Relaxed point defects in PoSe3Be4 (Pmn21)

Each is one defect in a periodic cell, named by the atoms that it adds and removes. Nearby atoms may have rearranged, and its site needn't be the most stable one. Unless it was free, the lattice is the bulk crystal's, which may come from another functional.

One interstitial H atom (Be32HPo8Se24, charge +1), loosely relaxed in r2SCAN+rVV10:
65
Lattice="-7.5083 0 6.184 7.5083 0 6.184 0 13.0335 0" pbc="T T T"
Be 0.001 7.028 0.117
Po -0.002 0.603 2.396
Se -1.87 3.932 2.415
Se 1.873 3.934 2.415
Se -0.002 7.033 2.417
Se -1.883 10.113 2.405
Se 1.883 10.114 2.407
Be -1.91 12.24 2.982
Be 1.905 12.242 2.983
Be 0.002 2.984 3.245
Be -1.873 6.024 3.206
Be 1.871 6.025 3.206
Be -3.753 9.1 3.21
Be 0 9.121 3.206
Be 3.752 9.097 3.211
Be -3.754 3.01 3.257
Be 3.756 3.01 3.257
Po -5.632 12.404 5.44
Po -2.044 12.376 5.439
Po 2.045 12.374 5.439
Po 5.64 12.404 5.445
H -0.013 12.574 5.394
Se 0.003 2.923 5.484
Se -3.76 2.979 5.496
Se 3.765 2.978 5.496
Se -5.641 6.023 5.505
Se -1.865 6.023 5.507
Se 1.87 6.022 5.507
Se 5.643 6.022 5.504
Se -3.765 9.085 5.509
Se -0.001 9.145 5.506
Se 3.763 9.089 5.509
Be 0.012 0.828 6.115
Be -3.831 0.908 6.141
Be 3.836 0.904 6.138
Be -5.646 3.947 6.306
Be -1.868 3.941 6.312
Be 1.873 3.941 6.312
Be 5.65 3.947 6.306
Be -3.757 6.999 6.3
Be 0.002 7.037 6.3
Be 3.76 7.001 6.3
Be -5.63 10.037 6.356
Be -1.9 10.005 6.372
Be 1.898 10.007 6.374
Be 5.631 10.036 6.355
Po -0.006 0.591 8.514
Po -3.749 0.658 8.541
Po 3.746 0.658 8.541
Se -1.871 3.93 8.597
Se 1.871 3.928 8.599
Se -3.755 7.014 8.599
Se 0.002 7.031 8.597
Se 3.754 7.017 8.599
Se -1.885 10.109 8.597
Se 1.88 10.108 8.6
Be -1.893 12.239 9.176
Be 1.886 12.24 9.173
Be -0.001 2.97 9.426
Be -1.871 6.023 9.388
Be 1.873 6.022 9.388
Be -0.003 9.112 9.399
Se 0.003 2.918 11.675
Se 0.001 9.116 11.692
Be 0.004 0.815 12.33

One interstitial H atom (Be32HPo8Se24, charge -1), loosely relaxed in r2SCAN+rVV10:
65
Lattice="-7.5083 0 6.184 7.5083 0 6.184 0 13.0335 0" pbc="T T T"
Be 0.008 6.989 0.101
Po -0.042 0.628 2.384
Se -1.901 3.926 2.427
Se 1.846 3.941 2.427
Se -0.021 7.034 2.419
Se -1.898 10.141 2.438
Se 1.862 10.139 2.435
Be 1.852 12.272 3.043
Be -1.909 12.27 3.116
Be -1.894 6.024 3.196
Be 1.845 6.022 3.216
Be -3.792 9.132 3.197
Be -0.017 9.125 3.22
Be -3.784 2.982 3.282
Be -0.02 2.98 3.275
Be 3.719 2.985 3.273
Be 3.741 9.135 3.297
Se -3.88 9.176 5.446
Se -3.787 2.941 5.517
Se -0.02 2.929 5.516
Se 3.731 2.916 5.519
Se -5.681 6.012 5.519
Se -1.812 5.98 5.475
Se 1.901 5.991 5.524
Se 5.603 6.017 5.542
Se 0.028 9.085 5.501
Po -5.662 12.447 5.481
Po -1.894 12.356 5.537
Po 1.842 12.434 5.48
Po 5.601 12.422 5.483
Se 3.725 9.125 5.574
Be -3.728 0.799 6.095
Be -0.074 0.796 6.1
Be 3.726 0.789 6.14
Be -1.904 3.923 6.313
Be 1.859 3.912 6.327
Be 5.607 3.923 6.318
Be -5.681 3.97 6.288
Be 0.043 6.991 6.287
Be 3.742 7.02 6.335
Be -5.692 10.088 6.375
Be 1.843 10.086 6.377
Be 5.608 10.075 6.387
Be -3.13 7.424 6.565
Be -1.945 9.449 6.57
H -2.001 8.125 7.078
Po -0.027 0.649 8.547
Po -3.786 0.651 8.545
Po 3.73 0.632 8.571
Se -1.909 3.945 8.618
Se 1.849 3.929 8.619
Se -0.004 7.029 8.622
Se 3.724 7.028 8.625
Se 1.829 10.142 8.611
Se -3.779 7.042 8.699
Se -1.914 10.167 8.688
Be -1.907 12.3 9.228
Be 1.839 12.273 9.231
Be -1.889 6.036 9.433
Be -0.045 9.128 9.438
Be -0.031 2.981 9.462
Be 1.827 6.008 9.471
Se -0.039 2.916 11.7
Se -0.043 9.112 11.727
Be -0.037 0.799 12.321

One interstitial H atom (Be32HPo8Se24, atomic moments summing to 0.6 μB), loosely relaxed in r2SCAN+rVV10:
65
Lattice="-7.5083 0 6.184 7.5083 0 6.184 0 13.0335 0" pbc="T T T"
Be 0.016 7.044 0.146
Po 0.061 0.699 2.395
Se 1.898 3.959 2.45
Se 0.028 7.032 2.45
Se 1.887 10.143 2.439
Se -1.869 3.957 2.452
Se -1.851 10.042 2.457
Be -1.858 12.24 2.95
Be 1.892 12.273 3.051
Be -1.863 6.043 3.233
Be 1.901 6.039 3.235
Be -3.739 9.115 3.249
Be 3.767 9.153 3.239
Be 0.02 3.026 3.303
Be 3.767 3.001 3.284
Be -3.764 3.06 3.311
Be 0.025 9.111 3.253
Po -1.88 12.45 5.429
Se -3.742 2.962 5.543
Se 0.008 2.955 5.54
Se 3.76 2.963 5.525
Se -5.619 6.043 5.54
Se -1.864 6.05 5.538
Se 1.889 6.044 5.538
Se 5.644 6.043 5.54
Se -3.742 9.135 5.542
Se 0.016 9.135 5.545
Se 3.766 9.132 5.537
Po -5.63 12.439 5.488
Po 1.893 12.439 5.485
Po 5.637 12.442 5.471
Be -3.746 0.82 6.12
Be 0.002 0.812 6.112
Be 3.75 0.841 6.14
Be -5.62 3.954 6.34
Be -1.865 3.962 6.343
Be 1.883 3.958 6.336
Be 5.641 3.951 6.336
Be -3.742 7.05 6.333
Be 3.764 7.045 6.331
Be 0.013 7.051 6.333
Be -5.619 10.088 6.383
Be -1.864 10.101 6.365
Be 1.894 10.089 6.382
Be 5.649 10.05 6.388
H 5.45 12.411 7.754
Po -3.741 0.648 8.56
Po 0 0.647 8.556
Po 3.683 0.732 8.589
Se -1.865 3.955 8.636
Se 1.867 3.975 8.634
Se 3.755 7.033 8.634
Se -3.739 7.06 8.635
Se 0.004 7.064 8.634
Se 1.902 10.145 8.622
Se -1.863 10.152 8.611
Be -1.87 12.273 9.205
Be 1.876 12.268 9.24
Be -1.867 6.047 9.422
Be 1.872 6.052 9.422
Be 0.016 9.155 9.421
Be 0.006 3.002 9.474
Se 0.012 2.955 11.715
Se 0.018 9.131 11.718
Be 0.011 0.829 12.328
